Relaxed structures: Hg0.125Zn0.875Se0.9375Te0.0625/Ge on GaAs(110)

Each layer is strained to the substrate's lattice, and an alloy is one quasirandom cell.

Bulk Hg0.125Zn0.875Se0.9375Te0.0625, strained in its (110) plane (2 Hg, 15 Se, 1 Te and 14 Zn atoms), relaxed in r2SCAN+rVV10:
32
Lattice="7.9917 0 0 0 11.302 0 0 0 8.218" pbc="T T T"
Se 5.865 4.102 1.028
Zn 4.034 5.681 1.049
Hg 7.935 5.683 1.035
Se 5.999 9.842 1.037
Se 1.995 9.879 1.028
Zn 4.02 11.269 1.055
Zn 7.969 11.292 1.054
Se 2.111 4.224 1.154
Zn 2.027 8.446 3.003
Se 4.014 1.386 3.077
Se 7.979 1.422 3.069
Zn 2.02 2.793 3.106
Zn 5.978 2.828 3.102
Se 4.033 7.059 3.066
Zn 5.97 8.532 3.099
Se 7.965 7.163 3.189
Se 2.001 4.339 4.999
Zn 4.096 0.07 5.119
Zn 7.9 0.065 5.114
Se 5.99 4.224 5.137
Zn 4.024 5.7 5.116
Zn 7.963 5.68 5.112
Te 2.014 9.894 5.142
Se 5.985 9.877 5.128
Hg 2.005 2.838 7.146
Se 7.972 7.129 7.076
Se 4.12 1.289 7.21
Se 7.861 1.319 7.209
Zn 5.972 2.838 7.172
Se 4.02 7.02 7.209
Zn 5.968 8.518 7.174
Zn 2.027 8.431 7.274

A superlattice of the two layers (64 Ge, 4 Hg, 30 Se, 2 Te and 28 Zn atoms), relaxed in r2SCAN:
128
Lattice="7.9917 0 0 0 11.302 0 0 0 32.4234" pbc="T T T"
Hg 7.984 5.763 0.783
Zn 4.004 5.581 0.983
Zn 3.999 11.287 1
Zn 7.988 11.294 1.01
Se 2.073 4.041 1.076
Se 5.921 4.044 1.081
Se 1.995 9.782 1.062
Se 5.996 9.796 1.081
Zn 2.006 8.222 2.995
Se 4.015 1.236 3.13
Se 7.971 1.259 3.132
Zn 2.01 2.612 3.08
Zn 5.98 2.662 3.114
Se 4.023 6.865 3.082
Zn 5.976 8.318 3.086
Se 7.955 6.939 3.185
Se 1.998 4.183 4.952
Se 5.985 4.059 5.145
Zn 4.024 5.531 5.137
Zn 7.956 5.512 5.134
Te 2.005 9.717 5.11
Se 5.975 9.689 5.109
Zn 4.091 11.19 5.148
Zn 7.886 11.18 5.147
Hg 1.997 2.678 7.089
Se 7.973 6.947 7.103
Se 4.108 1.116 7.225
Se 7.861 1.145 7.22
Zn 5.969 2.654 7.163
Se 4.012 6.851 7.212
Zn 2.021 8.263 7.249
Zn 5.968 8.333 7.157
Se 5.87 3.94 9.222
Se 1.993 9.7 9.228
Se 5.997 9.664 9.23
Se 2.104 4.041 9.332
Zn 4.025 5.498 9.255
Hg 7.939 5.527 9.31
Zn 4.017 11.088 9.282
Zn 7.969 11.106 9.27
Zn 2.031 8.274 11.203
Se 4.015 1.199 11.299
Se 7.974 1.244 11.268
Zn 2.02 2.602 11.277
Zn 5.974 2.649 11.273
Se 4.03 6.885 11.27
Zn 5.964 8.359 11.285
Se 7.965 7.006 11.463
Se 1.998 4.127 13.168
Se 5.991 4.048 13.295
Zn 4.009 5.477 13.29
Te 2.007 9.714 13.341
Se 5.985 9.698 13.319
Zn 7.894 11.184 13.306
Zn 7.977 5.466 13.351
Zn 4.094 11.192 13.358
Se 7.906 1.262 15.345
Se 4.082 1.281 15.37
Zn 6.002 2.818 15.445
Se 4.013 6.916 15.359
Se 7.98 6.92 15.39
Zn 5.994 8.449 15.448
Hg 1.988 3.005 15.6
Zn 2.004 8.357 15.554
Ge 5.999 4.268 17.36
Ge 2 9.924 17.362
Ge 5.995 9.902 17.362
Ge 4.011 0.013 17.485
Ge 7.979 0.013 17.478
Ge 4.06 5.737 17.543
Ge 1.997 4.461 17.587
Ge 7.93 5.742 17.559
Ge 4.004 1.573 19.396
Ge 7.987 1.573 19.394
Ge 5.994 2.993 19.438
Ge 4.011 7.277 19.45
Ge 2 2.975 19.5
Ge 7.979 7.282 19.455
Ge 2 8.675 19.455
Ge 5.994 8.691 19.475
Ge 0.008 0.177 21.421
Ge 3.992 0.178 21.419
Ge 5.995 4.393 21.444
Ge 0.002 5.808 21.415
Ge 3.997 5.808 21.422
Ge 2 4.392 21.484
Ge 2.001 10.061 21.459
Ge 5.994 10.083 21.468
Ge 0.005 1.586 23.429
Ge 3.996 1.585 23.422
Ge 0.001 7.238 23.402
Ge 3.999 7.231 23.422
Ge 2.002 8.646 23.448
Ge 5.995 8.65 23.447
Ge 2.001 2.996 23.482
Ge 5.996 2.994 23.45
Ge 0.003 0.169 25.428
Ge 3.999 0.17 25.418
Ge 6 4.412 25.445
Ge 0.001 5.824 25.389
Ge 4.001 5.821 25.425
Ge 2.001 10.056 25.448
Ge 1.997 4.418 25.463
Ge 5.996 10.057 25.452
Ge 0.002 1.58 27.431
Ge 3.999 1.605 27.399
Ge 0.001 7.22 27.381
Ge 4 7.224 27.427
Ge 1.999 8.632 27.442
Ge 5.998 8.635 27.448
Ge 1.995 3.004 27.46
Ge 6.002 3.004 27.451
Ge 0.002 0.184 29.44
Ge 3.999 0.207 29.386
Ge 0 5.81 29.364
Ge 4 5.836 29.438
Ge 2.017 10.098 29.408
Ge 5.98 10.096 29.421
Ge 2.009 4.413 29.472
Ge 5.987 4.406 29.473
Ge 0.006 7.294 31.28
Ge 2.062 8.579 31.323
Ge 5.937 8.573 31.339
Ge 2.014 2.836 31.362
Ge 5.982 2.823 31.366
Ge 3.993 1.42 31.492
Ge 0.007 1.452 31.527
Ge 3.996 7.095 31.533
